Relaxed structures: P63/mmc Ti2InN(0001) on Pm-3m ZrRh3(111)

3 cells of Ti2InN(0001) on 1 of ZrRh3(111), with [01-10] along [10-1]; the film is strained by +4.5% and +4.5% in the plane and −2.5% along its normal. The learned potential PET-MAD placed the film on the substrate, for up to three pairs of terminations. DFT then relaxed up to 6 Å on each side of the interface, with the rest of the substrate held and the rest of the film rigid, and the same atoms of each slab alone.

The interface (6 In, 6 N, 18 Rh, 12 Ti and 6 Zr atoms), relaxed in r2SCAN+rVV10:
48
Lattice="5.5464 0 0 -2.7732 4.8034 0 0 0 38.4" pbc="T T F"
Rh 0.003 1.613 6.818
Zr 2.776 1.602 6.84
Rh -1.376 3.999 6.815
Rh 1.379 4.001 6.815
Rh 1.391 0.806 9.017
Rh 4.155 0.804 9.018
Zr -0.004 3.205 9.02
Rh 2.773 3.197 9.018
Zr 0 0 11.278
Rh 2.773 0 11.278
Rh -1.387 2.402 11.278
Rh 1.387 2.402 11.278
Rh -0.003 1.606 13.542
Zr 2.771 1.592 13.504
Rh -1.381 3.992 13.534
Rh 1.383 3.994 13.545
Rh 1.391 0.804 15.766
Rh 4.14 0.802 15.784
Zr 0.006 3.212 15.839
Rh 2.769 3.151 15.787
Zr 2.765 4.735 17.817
Rh 2.779 0.102 18.164
Rh -1.318 2.407 18.179
Rh 1.413 2.37 18.226
Ti 3.047 2.224 20.289
Ti 0.374 3.75 20.258
Ti 0.42 0.775 20.485
N 2.219 3.875 21.441
N 2.234 0.624 21.474
N -0.61 2.258 21.483
Ti 4.023 0.631 22.486
Ti 1.284 2.272 22.519
Ti -1.482 3.825 22.485
In 0.355 0.65 24.853
In 3.129 2.251 24.853
In 0.355 3.852 24.853
Ti 4.052 0.645 27.18
Ti 1.279 2.246 27.18
Ti -1.494 3.847 27.18
N 2.203 0.645 28.218
N -0.57 2.246 28.218
N 2.203 3.847 28.218
Ti 0.356 0.643 29.252
Ti 3.13 2.244 29.252
Ti 0.356 3.845 29.252
In 4.066 0.632 31.661
In 1.292 2.234 31.661
In -1.481 3.835 31.661

The strained slab of P63/mmc Ti2InN(0001) alone (6 In, 6 N and 12 Ti atoms), relaxed in r2SCAN+rVV10:
24
Lattice="5.5464 0 0 -2.7732 4.8034 0 0 0 25.6" pbc="T T F"
Ti 0.338 0.635 7.15
Ti 3.111 2.236 7.15
Ti 0.338 3.838 7.15
N 2.185 0.634 8.175
N -0.588 2.235 8.175
N 2.185 3.837 8.175
Ti 4.033 0.633 9.229
Ti 1.26 2.234 9.229
Ti -1.514 3.835 9.229
In 0.336 0.636 11.588
In 3.109 2.237 11.588
In 0.336 3.838 11.588
Ti 4.033 0.631 13.915
Ti 1.26 2.232 13.915
Ti -1.514 3.833 13.915
N 2.184 0.631 14.953
N -0.589 2.232 14.953
N 2.184 3.833 14.953
Ti 0.337 0.629 15.987
Ti 3.11 2.23 15.987
Ti 0.337 3.831 15.987
In 4.046 0.619 18.396
In 1.273 2.22 18.396
In -1.5 3.821 18.396
